Relaxed surfaces of Dy2NiSn6 (Cmmm)

Miller indices refer to the conventional cell with roughly a = 4.3 Å, b = 22.8 Å, c = 4.4 Å. A slab's termination, or an adsorbate's site, needn't be the most stable one. Unless it was free, the lattice is the bulk crystal's, which may come from another functional.

A (010) slab (2 Dy, 1 Ni and 6 Sn atoms), relaxed in r2SCAN with the first 4 atoms held:
9
Lattice="4.3241 0 0 0 4.3843 0 0 0 24.3071" pbc="T T F"
Sn 2.162 0 10.793
Sn 0 2.192 10.81
Dy 0 0 13.243
Sn 2.162 2.192 13.949
Sn 0 2.192 7.645
Sn 2.162 0 7.717
Ni 2.162 2.192 9.309
Sn 0 2.192 16.106
Dy 2.162 0 16.31

A (130) slab (6 Dy, 3 Ni and 18 Sn atoms), relaxed in r2SCAN:
27
Lattice="4.3843 0 0 0 13.1165 0 0 0 25.7165" pbc="T T F"
Sn 2.192 7.739 7.697
Sn 2.192 3.454 8.073
Sn 0 13.044 8.284
Dy 0 9.661 8.955
Dy 0 5.77 9.137
Ni 2.192 1.112 9.182
Sn 0 2.522 9.866
Sn 2.192 11.769 10.13
Sn 2.192 7.943 10.546
Sn 2.192 5.14 11.37
Sn 2.192 1.356 11.784
Sn 0 10.732 12.055
Dy 0 7.502 12.733
Ni 2.192 12.047 12.858
Dy 0 3.476 12.984
Sn 0 0.246 13.661
Sn 2.192 9.622 13.933
Sn 2.192 5.838 14.346
Sn 2.192 3.035 15.17
Sn 2.192 12.325 15.586
Sn 0 8.457 15.85
Ni 2.192 9.866 16.535
Dy 0 5.209 16.58
Dy 0 1.317 16.762
Sn 0 11.051 17.432
Sn 2.192 7.524 17.644
Sn 2.192 3.239 18.019

A (151) slab (10 Dy, 5 Ni and 30 Sn atoms), relaxed in r2SCAN:
45
Lattice="6.1579 0 0 1.433 13.7554 0 0 0 26.3596" pbc="T T F"
Sn 1.457 5.428 7.645
Sn 4.506 5.438 7.686
Sn 1.482 11.494 7.831
Dy 2.849 8.45 7.921
Sn 5.952 9.168 8.035
Ni 2.991 3.388 8.306
Sn 1.419 1.345 8.402
Sn 4.616 1.371 8.428
Dy 4.497 12.145 8.417
Sn 1.44 3.899 10.278
Sn 4.569 3.864 10.282
Dy 6.064 6.81 10.313
Sn 4.488 9.833 10.527
Ni 6.107 1.727 10.706
Sn 2.981 7.297 10.724
Dy 1.39 10.424 10.905
Sn 6.013 13.349 10.957
Sn 2.923 13.358 10.972
Sn 1.516 2.119 12.815
Sn 4.591 2.146 12.853
Dy 3.044 5.036 12.909
Sn 1.464 8.141 13.114
Ni 3.079 0 13.18
Sn 6.127 5.615 13.245
Dy 4.547 8.72 13.451
Sn 3 11.609 13.506
Sn 6.075 11.636 13.545
Sn 1.578 0.407 15.402
Sn 4.668 0.397 15.388
Dy 6.201 3.331 15.454
Sn 4.61 6.459 15.636
Ni 1.484 12.029 15.654
Sn 3.103 3.923 15.833
Dy 1.527 6.946 16.047
Sn 3.022 9.892 16.078
Sn 6.151 9.857 16.081
Dy 3.094 1.611 17.943
Sn 2.975 12.385 17.931
Sn 6.172 12.41 17.958
Ni 4.6 10.368 18.053
Sn 1.639 4.587 18.325
Dy 4.742 5.305 18.439
Sn 6.109 2.261 18.529
Sn 3.085 8.317 18.674
Sn 6.134 8.328 18.715

A (110) slab (6 Dy, 3 Ni and 18 Sn atoms), relaxed in r2SCAN with the first 9 atoms held:
27
Lattice="4.3843 0 0 0 11.6037 0 0 0 27.4972" pbc="T T F"
Sn 0 9.675 11.918
Ni 2.192 11.201 12.208
Sn 0 1.123 12.497
Sn 2.192 4.223 13.085
Dy 0 6.865 13.586
Sn 2.192 9.256 14.04
Sn 2.192 0.737 14.625
Dy 0 3.128 15.078
Sn 2.192 5.769 15.579
Sn 0 10.505 7.686
Ni 2.192 0.314 8.23
Sn 0 1.765 8.174
Sn 2.192 5.378 8.734
Dy 0 7.609 9.286
Sn 2.192 9.955 9.825
Sn 2.192 1.609 10.4
Dy 0 3.998 10.714
Sn 2.192 6.551 11.349
Sn 0 8.812 16.259
Ni 2.192 10.389 16.402
Sn 0 0.269 16.824
Sn 2.192 3.429 17.288
Dy 0 6.009 17.928
Sn 2.192 8.552 18.37
Sn 2.192 11.427 18.918
Dy 0 2.328 19.251
Sn 2.192 4.528 19.913

A (131) slab (16 Dy, 8 Ni and 48 Sn atoms), relaxed in r2SCAN:
72
Lattice="6.1579 0 0 2.9512 24.6006 0 0 0 26.7538" pbc="T T F"
Ni 6.152 0.846 8.093
Sn 4.597 23.634 8.496
Sn 7.479 23.632 8.541
Sn 6.183 11.437 8.604
Sn 2.982 11.491 8.628
Sn 6.118 20.158 8.602
Sn 1.566 7.942 8.668
Dy 4.585 8.643 9.136
Dy 2.971 20.832 9.084
Dy 2.953 4.987 9.341
Sn 6.045 5.703 9.301
Dy 7.502 17.19 9.335
Sn 4.434 17.919 9.256
Sn 1.605 2.016 9.594
Sn 4.541 2.053 9.585
Sn 6.09 14.233 9.621
Sn 2.964 14.285 9.668
Ni 6.021 24.569 10.62
Ni 7.624 12.275 10.74
Sn 4.504 22.545 11.309
Sn 7.557 22.561 11.349
Sn 3.009 10.286 11.427
Sn 6.117 10.263 11.416
Sn 2.986 19.032 11.636
Sn 4.589 6.789 11.673
Dy 6.034 19.689 11.819
Dy 6.162 3.758 11.934
Dy 1.482 7.424 11.904
Dy 4.557 16.043 11.958
Sn 3.083 4.343 12.307
Sn 7.632 16.606 12.321
Sn 1.524 0.924 12.48
Sn 4.659 0.898 12.458
Sn 3.045 13.211 12.57
Sn 6.077 13.249 12.569
Ni 2.996 23.435 13.331
Ni 4.595 11.154 13.423
Sn 7.672 21.341 14.185
Sn 4.546 21.378 14.184
Sn 3.116 9.065 14.273
Sn 6.139 9.09 14.296
Sn 1.557 5.645 14.447
Sn 6.117 17.983 14.433
Dy 3.158 2.565 14.85
Dy 4.635 6.231 14.82
Dy 3.034 18.546 14.796
Dy 7.715 14.9 14.935
Sn 6.208 3.2 15.081
Sn 4.605 15.557 15.118
Sn 4.582 24.303 15.327
Sn 7.631 24.326 15.338
Sn 3.087 12.044 15.444
Sn 6.192 12.029 15.405
Ni 6.125 22.314 16.014
Ni 1.57 10.021 16.134
Sn 4.627 20.304 17.086
Sn 7.659 20.356 17.133
Sn 6.257 7.936 17.169
Sn 3.034 7.973 17.16
Dy 1.686 5.001 17.413
Dy 6.247 17.399 17.419
Sn 4.753 4.285 17.453
Sn 3.157 16.67 17.498
Dy 6.213 1.346 17.618
Dy 4.62 13.758 17.67
Sn 3.074 2.047 18.086
Sn 4.609 23.099 18.125
Sn 7.565 23.153 18.15
Sn 6.27 10.957 18.213
Sn 7.631 14.431 18.152
Sn 2.994 10.955 18.257
Ni 4.645 9.142 18.661

A (041) slab (6 Dy, 3 Ni and 18 Sn atoms), relaxed in r2SCAN:
27
Lattice="4.3241 0 0 -2.162 14.3827 0 0 0 24.2048" pbc="T T F"
Sn 2.162 14.108 7.699
Sn 0 6.442 7.806
Sn 0 10.642 7.779
Dy 0 3.13 8.157
Ni 0 13.024 8.759
Sn 2.162 5.101 9.203
Dy 2.162 8.458 9.285
Sn 2.162 1.169 9.377
Sn 2.162 11.663 9.581
Sn 0 2.562 11.186
Dy 0 5.878 11.353
Sn 0 13.12 11.379
Sn 0 9.305 11.454
Ni 2.162 1.336 12.102
Sn 2.162 3.936 12.826
Sn 2.162 7.75 12.751
Dy 2.162 11.178 12.852
Sn 0 0.111 13.019
Sn 0.001 5.392 14.624
Sn 2.162 1.504 14.827
Dy 0 8.598 14.92
Sn 0 11.954 15.002
Ni 2.163 4.032 15.445
Dy 2.162 13.925 16.048
Sn 2.163 6.413 16.426
Sn 2.162 10.613 16.399
Sn 0 2.948 16.506
